Relaxed crystal structures

SrAu5In (I-4m2), relaxed in r2SCAN:
{"group": "I-4m2", "cell": {"a": 7.281, "c": 5.483}, "sites": [["Sr", "2a", 0, 0, 0], ["Au", "2c", 0, 0.5, 0.25], ["Au", "8g", 0.3068, 0.3068, 0], ["In", "2d", 0, 0.5, 0.75]]}

Sr2Au3In6 (P-62m), relaxed in r2SCAN:
{"group": "P-62m", "cell": {"a": 8.511, "c": 4.555}, "sites": [["Sr", "2c", "1/3", "2/3", 0], ["Au", "3g", 0.3777, 0, 0.5], ["In", "3f", 0.2001, 0, 0], ["In", "3g", 0.6959, 0, 0.5]]}

SrAuGa6 (P4/mmm), relaxed in r2SCAN:
{"group": "P4/mmm", "cell": {"a": 4.511, "c": 7.918}, "sites": [["Sr", "1a", 0, 0, 0], ["Au", "1b", 0, 0, 0.5], ["Ga", "2h", 0.5, 0.5, 0.157], ["Ga", "4i", 0, 0.5, 0.3252]]}

Au6CdIn (Amm2), relaxed in r2SCAN:
{"group": "Amm2", "cell": {"a": 4.814, "b": 5.844, "c": 10.334}, "sites": [["Au", "2a", 0, 0, 0], ["Au", "2b", 0.5, 0, 0.333], ["Au", "4d", 0, 0.2498, 0.2489], ["Au", "4e", 0.5, 0.2503, 0.0833], ["Cd", "2a", 0, 0, 0.4988], ["In", "2b", 0.5, 0, 0.8341]]}

Sr3Ni2In3 (Cmcm), relaxed in r2SCAN:
{"group": "Cmcm", "cell": {"a": 4.38, "b": 11.84, "c": 16.618}, "sites": [["Sr", "8f", 0, 0.4442, 0.106], ["Sr", "4c", 0, 0.1473, 0.25], ["Ni", "8f", 0, 0.7366, 0.1112], ["In", "8f", 0, 0.169, 0.0393], ["In", "4c", 0, 0.8507, 0.25]]}
